Relaxed point defects in AsS (P21/c)

Each is one defect in a periodic cell, named by the atoms that it adds and removes. Nearby atoms may have rearranged, and its site needn't be the most stable one. Unless it was free, the lattice is the bulk crystal's, which may come from another functional.

One interstitial H atom (As32HS32, charge +1), loosely relaxed in r2SCAN+rVV10:
65
Lattice="8.8811 0 8.343 1.1023 9.5817 -8.3606 -1.1023 9.5817 8.3606" pbc="T T T"
As 1.516 9.941 -5.649
S 3.072 9.32 -4.102
As 1.843 6.316 -2.816
S 1.966 12.258 -2.597
S 5.464 9.196 -1.88
As 0.98 4.369 -1.487
As 1.027 13.944 -1.405
As 3.867 6.109 -1.296
S 1.984 9.071 -0.487
As 6.831 8.183 -0.377
S 2.508 4.949 0.111
S 2.618 14.577 0.112
As 3.128 10.888 0.275
S 7.909 10.056 0.363
As 1.251 8.093 1.342
As 1.281 17.609 1.332
As 6.249 12.868 1.449
S 1.436 11.732 1.546
S 1.346 2.086 1.581
S 4.462 9.8 1.745
S 4.938 5.084 2.314
S 5.091 14.528 2.366
S 8.012 6.898 2.533
As 0.447 10.056 2.696
As 3.297 8.212 2.828
As 3.322 17.772 2.817
As 8.249 12.749 3.014
S 1.41 5.337 3.731
S 1.461 14.875 3.729
As 6.274 6.147 3.795
As 6.332 15.626 3.921
S 6.843 9.8 4.039
S 1.975 9.381 4.259
As 2.551 3.441 4.453
As 2.546 13.016 4.489
S 7.357 4.29 4.577
S 7.409 13.815 4.757
As 5.456 1.219 5.364
As 5.526 10.956 5.497
As 0.693 6.329 5.581
As 8.408 9.146 5.577
S 0.82 12.236 5.753
S 3.902 4.545 5.887
S 3.882 14.068 5.982
S 4.383 9.35 6.571
S 7.427 7.464 6.729
S 7.489 17.014 6.731
As 7.479 1.44 6.867
As 2.785 6.161 6.994
As 7.595 11.094 6.95
H 7.119 3.653 7.791
S 0.882 9.067 7.881
As 5.748 8.285 8.024
S 6.328 14.157 8.201
S 6.407 4.673 8.375
As 1.976 10.908 8.659
S 6.88 10.102 8.782
As 4.957 13.03 9.621
As 7.869 14.753 9.789
S 3.331 9.837 10.129
As 8.145 5.137 10.15
S 7.001 6.826 11.033
As 6.981 12.827 11.139
S 5.756 9.678 12.329
As 7.318 9.117 13.903

One interstitial H atom (As32HS32, charge -1), relaxed in r2SCAN+rVV10:
65
Lattice="8.8811 0 8.343 1.1023 9.5817 -8.3606 -1.1023 9.5817 8.3606" pbc="T T T"
As 1.688 9.982 -5.443
S 3.059 9.602 -3.816
As 1.956 6.462 -2.924
S 1.816 12.267 -2.488
S 5.562 9.373 -1.775
As 0.998 4.551 -1.55
As 3.948 6.208 -1.383
As 0.977 14.056 -1.396
S 1.947 9.03 -0.464
As 6.906 8.291 -0.322
S 2.542 5.124 0.038
As 3.109 10.862 0.248
S 2.582 14.545 0.153
S 8.12 10.07 0.402
As 6.24 12.803 1.341
As 1.215 8.075 1.385
As 1.408 17.726 1.426
S 1.431 11.717 1.535
S 1.408 2.182 1.618
S 4.434 9.773 1.743
S 4.945 5.054 2.34
S 5.021 14.351 2.408
As 3.657 17.602 2.437
S 8.002 6.906 2.587
As 0.428 10.065 2.708
As 8.289 12.774 2.842
As 3.269 8.211 2.856
S 1.559 14.939 3.663
S 1.462 5.259 3.791
As 6.269 6.106 3.829
As 6.295 15.573 3.824
S 6.869 9.754 4.034
S 1.968 9.428 4.268
As 2.564 13.057 4.477
As 2.462 3.328 4.56
S 7.383 4.262 4.585
S 7.518 13.816 4.627
As 5.578 10.98 5.446
As 5.609 1.357 5.463
As 0.821 6.351 5.594
As 8.375 9.045 5.613
S 0.803 12.366 5.728
S 3.889 4.368 5.997
S 3.923 14.098 5.959
S 4.358 9.446 6.55
S 7.455 17.002 6.723
S 7.302 7.444 6.808
As 7.695 1.473 6.911
As 7.632 11.068 6.919
As 2.859 6.045 7.074
S 0.905 9.174 7.9
As 5.635 8.365 8.072
S 6.377 4.453 8.248
S 6.346 14.203 8.206
As 1.979 11.025 8.663
S 6.861 10.155 8.769
H 2.984 7.324 9.483
As 4.988 13.04 9.606
As 7.915 5.147 9.795
As 7.882 14.808 9.801
S 3.38 10.028 10.153
S 6.861 6.83 10.879
As 7.01 12.845 11.124
S 5.79 9.734 12.384
As 7.354 9.078 13.922

One interstitial H atom (As32HS32, atomic moments summing to 0.5 μB), loosely relaxed in r2SCAN+rVV10:
65
Lattice="8.8811 0 8.343 1.1023 9.5817 -8.3606 -1.1023 9.5817 8.3606" pbc="T T T"
As 1.505 9.948 -5.664
S 3.051 9.344 -4.095
As 1.816 6.31 -2.789
S 1.87 12.35 -2.667
S 5.489 9.228 -1.895
As 0.956 4.361 -1.451
As 1.033 14.032 -1.409
As 3.849 6.11 -1.288
S 1.959 9.088 -0.496
As 6.834 8.212 -0.38
S 2.491 4.972 0.136
As 3.1 10.918 0.245
S 2.625 14.453 0.203
S 7.928 10.077 0.344
As 1.245 8.087 1.332
As 1.308 17.609 1.338
As 6.123 12.929 1.356
S 1.415 11.729 1.549
S 1.343 2.086 1.573
S 4.453 9.831 1.701
S 4.956 5.082 2.333
S 5.043 14.605 2.37
S 8.024 6.885 2.536
As 0.452 10.043 2.703
As 3.317 8.223 2.789
As 8.221 12.771 2.862
As 3.324 17.784 2.855
As 6.295 6.133 3.816
S 1.439 14.882 3.752
S 1.542 5.554 3.868
As 6.403 15.63 3.87
S 6.814 9.716 4.037
S 2.015 9.398 4.239
As 2.481 3.549 4.424
As 2.543 13.028 4.503
S 7.386 4.277 4.582
S 7.407 13.782 4.675
As 5.535 1.22 5.35
As 5.514 10.902 5.477
As 8.39 9.101 5.574
As 0.917 6.444 5.775
S 0.828 12.241 5.78
S 3.909 4.345 5.958
S 3.877 14.078 5.994
S 4.39 9.313 6.606
S 7.445 7.441 6.784
S 7.483 16.973 6.769
As 7.561 1.427 6.853
As 7.597 11.085 6.906
As 2.951 5.97 7.191
H 6.716 3.708 7.532
S 0.937 9.071 7.903
As 5.771 8.283 8.08
S 6.055 4.702 8.191
S 6.333 14.142 8.205
As 1.999 10.92 8.697
S 6.907 10.128 8.77
As 4.968 13.023 9.635
As 7.88 14.744 9.785
As 8.219 5.057 10.153
S 3.348 9.845 10.173
S 7.049 6.797 10.969
As 6.998 12.815 11.14
S 5.817 9.635 12.334
As 7.347 9.041 13.927

One interstitial Al atom (AlAs32S32, charge +3), relaxed in r2SCAN+rVV10:
65
Lattice="8.8811 0 8.343 1.1023 9.5817 -8.3606 -1.1023 9.5817 8.3606" pbc="T T T"
As 1.959 10.213 -5.661
S 3.256 9.057 -4.188
As 1.734 6.19 -2.793
S 1.702 12.439 -2.445
S 5.45 9.783 -1.664
As 3.969 6.344 -1.616
As 0.844 14.255 -1.399
As 1.302 4.292 -1.206
S 2.132 9.159 -0.45
As 6.653 8.492 -0.271
S 3 5.151 0.046
S 2.36 14.694 0.26
S 8.102 10.14 0.446
As 3.08 11.071 0.354
As 6.239 12.928 1.235
As 0.891 17.726 1.27
As 1.465 8.088 1.355
S 2.382 1.888 1.607
S 1.301 11.719 1.615
S 4.499 10.085 1.837
S 4.876 14.56 2.221
S 7.795 6.859 2.537
S 4.901 4.772 2.718
As 0.46 9.948 2.731
As 2.886 17.095 2.712
As 3.485 8.346 2.846
As 8.25 13.036 2.775
S 1.173 14.681 3.727
S 1.574 5.39 3.859
As 6.279 6.003 3.993
S 7.14 10.007 3.97
As 5.911 15.592 4.069
S 2.046 9.386 4.28
As 2.548 12.988 4.415
S 7.354 13.941 4.603
As 2.418 3.427 4.701
S 7.597 4.29 4.743
As 5.651 11.021 5.344
As 5.653 1.631 5.571
As 0.862 6.512 5.608
As 8.667 9.407 5.567
S 3.997 14.256 5.669
S 1.166 12.171 6.016
S 3.836 4.35 6.218
S 4.566 9.189 6.189
S 7.786 7.545 6.56
S 7.089 17.049 6.712
As 7.765 1.48 6.951
As 7.588 11.224 6.975
As 2.792 6.019 7.246
As 5.995 8.306 7.619
S 0.788 8.909 7.817
S 6.199 4.904 8.221
S 6.025 13.971 8.364
As 2.474 10.27 8.493
S 6.819 10.071 8.706
Al 4.721 6.698 9.15
As 7.779 5.542 9.842
As 7.656 14.75 9.757
S 3.484 8.645 9.94
As 4.933 12.772 9.971
S 6.413 7.075 10.837
As 7.11 12.819 11.265
S 5.64 9.897 12.427
As 7.138 9.034 13.895

One interstitial Al atom (AlAs32S32, charge +1), loosely relaxed in r2SCAN+rVV10:
65
Lattice="8.8811 0 8.343 1.1023 9.5817 -8.3606 -1.1023 9.5817 8.3606" pbc="T T T"
As 1.634 10.142 -5.627
S 3.142 9.269 -4.169
As 1.836 6.384 -2.844
S 1.914 12.384 -2.483
S 5.166 10.192 -1.667
As 4.013 6.323 -1.519
As 1.243 4.411 -1.397
As 0.923 14.146 -1.448
S 2.05 9.313 -0.571
S 2.86 5.157 0.046
As 6.199 7.004 0.22
As 2.963 11.251 0.225
S 2.448 14.75 0.156
Al 6.024 9.494 0.25
S 8.026 10.4 0.726
As 1.321 8.187 1.178
As 1.066 17.759 1.238
As 6.245 13.097 1.294
S 1.643 2.202 1.628
S 1.257 11.792 1.634
S 4.389 10.175 1.811
S 7.716 6.78 2.237
S 5.127 14.825 2.192
S 4.956 4.649 2.566
As 3.363 8.283 2.674
As 0.396 9.98 2.683
As 3.166 17.597 2.66
As 8.216 12.902 2.874
As 6.48 15.911 3.639
S 1.393 14.971 3.678
S 1.56 5.325 3.785
As 6.175 6.018 3.85
S 6.832 9.736 3.932
S 2.057 9.364 4.152
As 2.684 13.202 4.382
S 7.462 14.084 4.576
As 2.618 3.499 4.665
S 7.601 4.489 4.738
As 8.415 9.043 5.427
As 5.572 10.917 5.42
As 0.751 6.436 5.515
As 5.664 1.777 5.634
S 4.074 14.348 5.74
S 1.113 12.337 5.769
S 3.918 4.631 6.134
S 4.442 9.313 6.503
S 7.462 7.373 6.613
As 7.676 10.999 6.821
S 6.714 16.626 7.01
As 7.695 1.41 7.094
As 2.734 6.282 7.096
S 0.765 9.193 7.815
As 5.804 8.191 7.942
S 6.57 4.491 8.184
S 6.356 13.548 8.371
As 2.116 10.849 8.642
S 6.985 9.999 8.669
As 8.108 5.111 9.764
As 7.844 14.531 9.757
S 3.358 9.524 9.989
As 5.092 12.583 10.008
S 7.173 6.929 10.742
As 7.169 12.794 11.431
S 5.492 9.699 12.705
As 6.768 8.759 14.319

One interstitial Al atom (AlAs32S32, charge -1), loosely relaxed in r2SCAN+rVV10:
65
Lattice="8.8811 0 8.343 1.1023 9.5817 -8.3606 -1.1023 9.5817 8.3606" pbc="T T T"
As 1.561 10.044 -5.467
S 2.827 9.591 -3.804
As 1.789 6.482 -2.87
S 1.631 12.365 -2.414
S 5.478 9.641 -1.832
As 3.967 6.35 -1.598
As 1.173 4.456 -1.475
As 0.952 14.228 -1.301
As 6.693 8.412 -0.39
S 1.986 8.949 -0.382
S 2.848 5.09 -0.062
S 8.101 10.065 0.331
As 2.915 10.913 0.327
S 2.161 14.198 0.583
Al 3.744 15.781 0.569
As 6.365 12.755 1.084
As 1.195 17.77 1.313
As 1.443 7.88 1.47
S 1.469 2.205 1.647
S 1.161 11.5 1.658
S 4.42 9.981 1.766
S 5.109 14.441 2.039
As 3.34 17.436 2.426
S 4.828 4.76 2.644
S 7.624 6.962 2.621
As 0.407 9.741 2.811
As 8.253 12.76 2.796
As 3.481 8.295 2.918
As 6.346 15.721 3.54
S 1.235 15.057 3.605
S 1.51 5.261 3.923
As 6.127 5.975 4.023
S 6.8 9.898 4.116
As 2.49 13.244 4.225
S 2.074 9.383 4.326
S 7.362 13.913 4.462
As 2.378 3.303 4.73
S 7.528 4.282 4.659
As 5.693 1.464 5.373
As 5.583 11.158 5.569
S 3.931 14.371 5.557
As 8.329 9.139 5.654
S 0.986 12.368 5.666
As 1.038 6.451 5.763
S 3.773 4.149 6.317
As 3.368 6.387 6.537
S 4.333 9.668 6.672
S 7.144 16.948 6.661
As 7.78 1.393 6.836
S 7.235 7.541 6.821
As 7.649 11.153 7.029
S 0.824 9.238 7.836
S 6.602 4.392 8.104
As 5.597 8.47 8.115
S 6.036 14.175 8.279
As 2.008 10.969 8.71
S 6.878 10.191 8.857
As 8.076 5.052 9.739
As 4.96 12.887 9.817
As 7.604 14.979 9.758
S 3.302 9.761 10.139
S 7.022 6.823 10.686
As 7.117 12.929 11.149
S 5.787 9.714 12.32
As 7.243 8.915 13.885

One interstitial Al atom (AlAs32S32, atomic moments summing to 0.5 μB), loosely relaxed in r2SCAN+rVV10:
65
Lattice="8.8811 0 8.343 1.1023 9.5817 -8.3606 -1.1023 9.5817 8.3606" pbc="T T T"
As 1.601 10.139 -5.647
S 3.074 9.216 -4.197
As 1.637 6.37 -2.966
S 1.886 12.389 -2.472
As 4.056 6.569 -1.678
S 5.078 10.319 -1.723
As 0.89 14.158 -1.454
As 1.345 4.494 -1.366
S 2.058 9.318 -0.558
S 2.999 5.386 -0.043
As 6.01 7.001 0.02
Al 5.948 9.445 0.12
S 2.386 14.763 0.176
As 2.942 11.263 0.262
S 7.936 10.348 0.669
As 1.372 8.152 1.183
As 6.279 13.086 1.235
As 0.997 17.76 1.21
S 1.679 2.159 1.623
S 1.243 11.787 1.674
S 4.413 10.183 1.79
S 5.15 14.815 2.132
S 7.939 6.712 2.504
As 3.079 17.518 2.642
S 5.014 4.698 2.658
As 3.424 8.272 2.656
As 0.447 9.941 2.707
As 8.216 12.894 2.852
S 1.288 14.908 3.611
As 6.466 15.883 3.626
S 1.582 5.328 3.793
As 6.359 5.954 3.951
S 6.848 9.788 3.982
S 2.118 9.327 4.159
As 2.714 13.288 4.376
S 7.445 14.048 4.565
As 2.613 3.499 4.7
S 7.641 4.266 4.821
As 0.759 6.439 5.517
As 8.447 9.14 5.484
As 5.546 10.911 5.475
As 5.65 1.798 5.591
S 4.112 14.505 5.648
S 1.232 12.401 5.846
S 3.892 4.627 6.189
S 4.461 9.251 6.523
S 7.562 7.408 6.636
As 7.634 11.06 6.897
S 6.714 16.641 6.998
As 7.669 1.36 7.064
As 2.705 6.283 7.141
S 0.733 9.176 7.793
As 5.861 8.16 7.95
S 6.639 4.493 8.165
S 6.277 13.599 8.421
As 2.138 10.776 8.643
S 6.964 9.999 8.717
As 8.128 5.127 9.785
As 7.826 14.519 9.842
S 3.328 9.403 9.978
As 5.046 12.603 10.041
S 7.187 6.934 10.771
As 7.16 12.691 11.429
S 5.416 9.67 12.683
As 6.736 8.725 14.258

One interstitial Al atom (AlAs32S32, charge +2, atomic moments summing to 0.5 μB), relaxed in r2SCAN+rVV10:
65
Lattice="8.8811 0 8.343 1.1023 9.5817 -8.3606 -1.1023 9.5817 8.3606" pbc="T T T"
As 1.54 9.964 -5.69
S 3.077 9.387 -4.116
As 1.639 6.387 -2.936
S 2.033 12.267 -2.592
S 5.518 9.262 -1.996
As 0.656 4.604 -1.452
As 3.6 6.269 -1.329
As 1.433 13.896 -1.212
As 6.797 8.061 -0.58
S 1.739 9.104 -0.643
S 2.186 5.246 0.127
As 3.221 10.754 0.09
S 8.021 9.771 0.319
S 3.697 15.55 0.401
As 0.934 8.238 1.236
Al 5.612 14.868 1.192
As 1.389 17.691 1.271
S 4.412 9.367 1.403
S 1.767 11.791 1.482
S 1.339 2.16 1.594
S 4.857 4.994 2.201
As 6.644 11.876 2.277
S 7.807 6.997 2.469
As 3.075 7.971 2.565
As 0.6 10.269 2.684
As 3.374 17.88 2.802
S 5.106 13.474 2.987
As 8.719 12.998 3.089
As 6.129 6.096 3.706
S 1.337 14.778 3.742
S 1.429 5.374 3.818
S 6.624 10.309 4.024
S 2.063 9.286 4.119
As 2.585 3.489 4.399
As 6.109 15.206 4.387
S 7.335 4.319 4.475
As 2.261 12.944 4.729
S 7.908 13.982 4.918
As 5.577 1.367 5.427
As 8.547 9.562 5.649
As 0.861 6.302 5.758
As 5.682 11.544 5.782
S 3.984 4.44 5.886
S 0.477 12.35 5.96
S 3.592 14.068 6.192
S 7.33 7.858 6.367
S 7.432 16.949 6.439
As 3.213 6.447 6.603
S 4.414 9.924 6.599
As 7.597 1.398 6.962
As 7.761 11.374 7.191
S 0.966 9.194 7.836
As 5.727 8.574 7.851
S 6.288 14.24 8.111
S 6.116 4.429 8.279
As 1.981 11.049 8.678
S 6.963 10.153 8.862
As 5.002 13.016 9.549
As 7.794 14.943 9.701
As 7.561 5.31 9.804
S 3.358 9.978 10.147
S 5.92 6.662 10.841
As 7.058 12.946 11.032
S 5.844 9.906 12.306
As 7.358 9.153 13.826

One interstitial Na atom (As32NaS32, charge +1), loosely relaxed in r2SCAN+rVV10:
65
Lattice="8.8811 0 8.343 1.1023 9.5817 -8.3606 -1.1023 9.5817 8.3606" pbc="T T T"
As 1.868 10.018 -5.472
S 3.516 9.188 -4.133
As 1.933 6.267 -2.875
S 2.566 12.335 -2.455
As 0.959 4.434 -1.455
As 1.226 13.843 -1.396
As 3.942 6.076 -1.348
S 5.472 9.76 -1.34
Na 4.674 13.15 -0.497
S 2.026 9.142 -0.346
As 6.773 8.348 -0.126
S 2.652 14.954 0.027
S 2.531 5.036 0.105
S 8.31 9.925 0.518
As 3.024 10.878 0.718
As 1.141 7.996 1.318
As 1.215 17.656 1.369
S 1.724 2.096 1.687
As 6.558 12.261 1.699
S 1.218 11.589 1.852
S 4.309 9.694 2.132
S 5.027 5.189 2.24
S 8.203 6.838 2.433
S 5.069 13.751 2.548
As 3.425 17.552 2.591
As 0.184 9.809 2.799
As 3.085 8.007 2.953
As 8.602 12.852 3.022
S 1.272 5.281 3.651
As 6.41 6.252 3.688
S 1.556 14.727 3.733
As 6.103 15.337 3.796
S 7.141 9.878 3.991
As 2.846 3.784 4.396
S 1.686 9.111 4.375
S 7.377 4.373 4.575
As 2.547 12.853 4.609
S 7.626 13.865 4.715
As 0.4 6.246 5.435
As 5.777 11.038 5.408
As 8.598 9.133 5.586
S 3.938 5.281 5.717
As 5.619 1.576 5.789
S 0.757 12.232 5.851
S 3.911 13.929 6.059
S 4.507 9.42 6.29
S 7.518 7.42 6.599
S 7.027 16.936 6.698
As 2.495 6.705 6.766
As 7.822 1.341 7.009
As 7.74 11.031 7.009
As 5.734 8.208 7.764
S 0.697 9.102 7.865
S 6.378 14.016 8.21
S 6.348 3.952 8.357
As 2.095 10.795 8.543
S 6.839 9.966 8.715
As 7.752 5.158 9.718
As 4.959 13.004 9.667
S 3.465 9.516 9.798
As 7.962 14.607 9.755
S 6.495 6.722 10.738
As 6.967 12.796 11.195
S 5.414 9.856 12.522
As 7.007 8.933 13.865

One interstitial Na atom (As32NaS32, charge -1), relaxed in r2SCAN+rVV10:
65
Lattice="8.8811 0 8.343 1.1023 9.5817 -8.3606 -1.1023 9.5817 8.3606" pbc="T T T"
As 1.701 10.176 -5.522
S 3.269 9.407 -4.064
As 1.837 5.91 -3.135
S 2.052 12.425 -2.593
S 5.328 9.233 -1.622
As 0.923 14.103 -1.576
As 1.29 4.206 -1.337
S 3.414 4.273 -0.614
As 6.621 7.967 -0.262
S 2.271 8.901 -0.035
S 2.37 14.84 0.045
As 3.208 10.924 0.249
S 7.785 9.699 0.655
As 6.58 13.274 0.812
S 1.248 11.937 0.895
S 1.74 2.045 1.535
As 0.983 17.596 1.61
S 5.399 14.969 1.733
As 1.366 8.542 1.979
S 4.261 10.644 2.252
S 4.759 5.237 2.518
As 8.456 13.019 2.468
Na 3.301 13.497 2.497
S 7.882 6.827 2.582
As 0.385 10.764 2.606
As 3.185 17.547 2.86
As 3.393 8.743 3.324
S 0.913 14.145 3.52
As 6.376 15.722 3.648
S 1.582 5.439 3.709
As 6.209 6.182 3.971
S 7.176 9.979 4.132
S 7.482 13.804 4.273
As 1.805 11.743 4.415
As 2.718 3.678 4.595
S 7.235 4.297 4.718
S 4.34 14.274 4.945
S 2.093 9.389 5.016
As 0.645 6.465 5.419
As 5.621 10.876 5.539
As 8.736 9.487 5.729
As 5.376 1.339 5.809
S 0.084 11.835 5.887
S 3.892 4.869 6.117
As 3.114 15.46 6.275
S 4.743 9.071 6.562
S 7.975 7.622 6.72
S 7.195 16.826 6.723
As 2.595 6.488 7.016
As 7.571 11.274 7.097
As 7.418 1.275 7.301
S 6.943 4.868 7.951
As 6.174 8.144 8.013
S 0.511 8.825 8.022
S 5.893 13.998 8.298
As 2.014 10.474 8.499
S 6.956 10.106 8.859
As 8.293 5.497 9.725
As 7.582 14.624 9.801
S 3.327 9.249 9.875
As 4.594 13.026 9.878
S 7.215 7.037 10.938
As 6.693 12.804 11.246
S 5.515 9.828 12.612
As 7.067 9.031 14.091

One interstitial Na atom (As32NaS32, atomic moments summing to 0.5 μB), relaxed in r2SCAN+rVV10:
65
Lattice="8.8811 0 8.343 1.1023 9.5817 -8.3606 -1.1023 9.5817 8.3606" pbc="T T T"
As 1.608 10.072 -5.632
S 3.168 9.385 -4.123
As 1.792 6.355 -2.837
S 2.141 12.326 -2.516
S 5.479 9.23 -1.825
As 0.759 4.554 -1.41
As 1.163 14.004 -1.351
As 3.739 6.168 -1.227
S 1.91 9.096 -0.481
As 6.866 8.174 -0.378
S 2.835 15.083 0.092
S 2.277 5.161 0.191
As 3.288 10.765 0.292
S 7.939 10.032 0.41
As 1.06 8.188 1.34
As 1.227 17.687 1.32
S 1.496 2.168 1.577
S 1.718 11.793 1.58
As 6.129 12.599 1.564
S 4.467 9.471 1.74
S 4.971 5.102 2.166
S 8.061 6.89 2.47
As 0.549 10.22 2.724
As 3.292 17.748 2.734
As 3.12 8.024 2.804
As 8.366 12.803 2.854
S 4.926 13.983 2.884
S 1.21 5.288 3.643
As 6.261 6.189 3.673
S 1.462 14.776 3.818
S 6.988 10.005 4.037
As 6.215 15.306 4.222
S 1.968 9.335 4.27
As 2.582 3.609 4.416
S 7.298 4.339 4.533
As 2.408 12.913 4.754
S 7.754 13.717 4.76
As 5.427 1.343 5.495
As 0.516 6.311 5.467
As 8.531 9.232 5.524
As 5.758 11.198 5.541
S 3.878 4.897 5.727
S 0.576 12.324 5.952
S 3.725 13.993 6.244
S 4.505 9.59 6.478
S 7.461 7.513 6.579
As 2.726 6.569 6.748
S 7.498 17.059 6.678
As 7.484 1.518 6.954
As 7.815 11.122 7.026
As 5.807 8.364 7.84
S 0.805 9.118 7.838
S 6.451 14.103 8.147
S 5.989 4.418 8.394
As 2.005 10.899 8.588
S 6.988 10.058 8.778
Na 4.215 6.393 9.38
As 5.024 13.019 9.56
As 7.618 5.264 9.818
As 7.95 14.736 9.762
S 3.369 9.738 10
S 6.462 6.789 11.057
As 6.997 12.859 11.138
S 5.672 9.823 12.39
As 7.279 9.22 13.9

One interstitial Cu atom (As32CuS32, charge +1), loosely relaxed in r2SCAN+rVV10:
65
Lattice="8.8811 0 8.343 1.1023 9.5817 -8.3606 -1.1023 9.5817 8.3606" pbc="T T T"
As 1.593 10.032 -5.582
S 3.19 9.515 -4.025
As 1.959 6.388 -2.914
S 1.922 12.215 -2.683
S 5.533 9.341 -1.759
As 0.988 4.452 -1.623
As 0.903 13.86 -1.558
As 3.917 6.127 -1.323
S 1.981 9.006 -0.418
As 6.885 8.247 -0.31
S 2.472 5.013 0.028
S 2.498 14.337 0.091
As 3.112 10.838 0.319
S 8.013 10.068 0.465
As 6.091 12.979 1.28
As 1.255 8.02 1.415
Cu 1.158 15.465 1.452
As 1.541 17.76 1.475
S 1.344 2.155 1.571
S 1.414 11.667 1.604
S 4.465 9.783 1.795
S 4.904 5.063 2.3
S 4.965 14.596 2.365
S 7.92 6.935 2.674
As 0.43 9.986 2.75
As 8.136 12.812 2.769
As 3.31 8.191 2.882
As 3.544 18.041 2.944
S 1.443 5.34 3.743
S 1.728 14.957 3.679
As 6.171 6.082 3.875
As 6.3 15.664 3.854
S 6.891 9.741 4.054
S 1.974 9.352 4.312
As 2.555 3.492 4.456
As 2.684 12.995 4.471
S 7.285 4.213 4.588
S 7.416 13.808 4.599
As 5.551 10.898 5.479
As 5.564 1.395 5.553
As 0.668 6.3 5.574
As 8.421 9.091 5.623
S 0.859 12.311 5.638
S 3.845 4.533 6.007
S 3.953 14.049 6.019
S 4.397 9.296 6.554
S 7.44 7.392 6.747
S 7.488 17.046 6.753
As 7.628 1.514 7.013
As 7.593 11.051 6.962
As 2.696 6.111 7.091
S 1.018 9.101 7.934
As 5.742 8.222 8.026
S 6.313 4.564 8.21
S 6.4 14.274 8.223
As 1.997 11.021 8.661
S 6.875 10.05 8.782
As 4.983 13.082 9.558
As 7.864 5.183 9.778
As 7.779 14.829 9.928
S 3.436 10.103 10.163
S 6.896 6.877 10.93
As 6.955 12.801 11.142
S 5.792 9.832 12.456
As 7.352 9.162 13.985

One interstitial Cu atom (As32CuS32, charge +3), loosely relaxed in r2SCAN+rVV10:
65
Lattice="8.8811 0 8.343 1.1023 9.5817 -8.3606 -1.1023 9.5817 8.3606" pbc="T T T"
As 1.692 10.228 -5.623
S 3.096 9.315 -4.074
As 1.708 6.207 -2.801
S 1.947 12.372 -2.466
S 5.472 9.575 -1.771
As 3.89 6.245 -1.512
As 1.217 4.207 -1.369
As 0.984 14.121 -1.413
S 2.102 9.086 -0.479
As 6.723 8.373 -0.328
S 2.832 4.991 0.052
As 3.121 10.954 0.336
S 2.414 14.628 0.287
S 8.036 10.084 0.446
As 6.296 13.073 1.219
As 1.417 8.012 1.315
As 0.956 17.724 1.387
S 1.937 2.083 1.646
S 1.348 11.644 1.616
S 4.512 9.932 1.812
S 4.984 14.766 2.137
S 7.819 6.868 2.515
S 4.881 4.855 2.602
As 0.443 9.895 2.703
As 3.448 8.231 2.822
As 8.211 13.031 2.859
As 2.996 17.448 2.882
S 1.224 14.81 3.688
S 1.653 5.431 3.912
As 6.268 6.025 3.934
As 6.054 15.741 3.946
S 7.003 9.972 4.046
S 2.039 9.314 4.238
As 2.576 13.089 4.346
S 7.315 13.979 4.64
As 2.662 3.527 4.729
S 7.529 4.267 4.7
As 5.568 11.067 5.416
As 5.614 1.543 5.548
As 8.556 9.326 5.599
As 0.853 6.48 5.653
S 3.952 14.264 5.706
S 1.115 12.147 5.809
S 3.961 4.538 6.298
S 4.422 9.325 6.323
S 7.593 7.524 6.583
S 7.226 17.012 6.687
As 7.701 1.447 6.97
As 7.549 11.201 7.012
As 2.791 6.136 7.345
As 5.828 8.324 7.731
S 0.769 8.993 7.929
S 6.581 4.663 8.236
S 6.033 13.968 8.313
As 2.271 10.548 8.639
S 6.795 10.086 8.759
Cu 4.431 7.091 9.243
As 7.641 14.721 9.751
As 4.892 12.801 9.902
As 7.849 5.479 9.955
S 3.402 9.125 10.095
S 6.514 7.108 10.836
As 7.054 12.785 11.24
S 5.713 9.871 12.437
As 7.235 9.045 13.908

One interstitial Cu atom (As32CuS32, charge -1), relaxed in r2SCAN+rVV10:
65
Lattice="8.8811 0 8.343 1.1023 9.5817 -8.3606 -1.1023 9.5817 8.3606" pbc="T T T"
As 1.675 9.851 -5.437
S 3.02 9.655 -3.763
As 1.926 6.55 -3.026
S 1.67 12.261 -2.494
S 5.583 9.429 -1.801
As 1.007 4.587 -1.696
As 3.915 6.331 -1.485
As 0.875 14.015 -1.327
S 1.882 8.98 -0.454
As 6.91 8.354 -0.338
S 2.512 5.208 -0.088
As 3.001 10.845 0.221
S 2.464 14.3 0.291
S 8.143 10.119 0.381
As 6.304 12.829 1.302
As 1.697 17.757 1.341
As 1.224 8.01 1.416
S 1.308 11.652 1.533
S 4.387 9.816 1.698
S 1.208 2.214 1.752
S 5.128 14.578 2.219
S 4.876 5.08 2.306
S 7.914 6.962 2.628
As 0.4 9.987 2.736
As 3.296 8.223 2.853
As 8.202 12.686 2.969
S 1.56 15.082 3.541
As 6.206 6.06 3.839
As 6.36 15.65 3.841
S 1.523 5.332 3.988
S 6.746 9.75 4.101
S 1.985 9.409 4.278
As 2.6 13.207 4.324
S 7.359 4.19 4.455
As 2.403 3.282 4.652
S 7.309 13.762 4.688
As 5.642 1.399 5.428
As 8.36 9.111 5.616
As 5.352 10.74 5.588
S 0.886 12.436 5.581
As 0.853 6.36 5.813
S 3.924 14.25 5.835
S 3.847 4.21 6.184
S 4.286 9.036 6.601
S 7.478 7.34 6.703
S 7.466 17.04 6.711
As 7.728 1.513 6.885
As 7.382 10.931 7.085
As 2.811 5.84 7.355
S 0.938 9.426 7.882
As 5.68 7.999 8.018
S 6.28 14.432 8.125
S 6.612 4.395 8.322
As 1.839 11.304 8.748
S 6.713 9.839 8.872
Cu 3.924 6.878 9.242
As 4.932 13.172 9.435
As 7.812 14.951 9.749
As 8.082 5.002 9.992
S 3.352 10.425 10.154
As 2.799 8.298 10.739
As 6.963 12.884 10.928
S 7.052 6.767 10.999
S 5.829 9.764 12.363
As 7.373 9.109 13.918
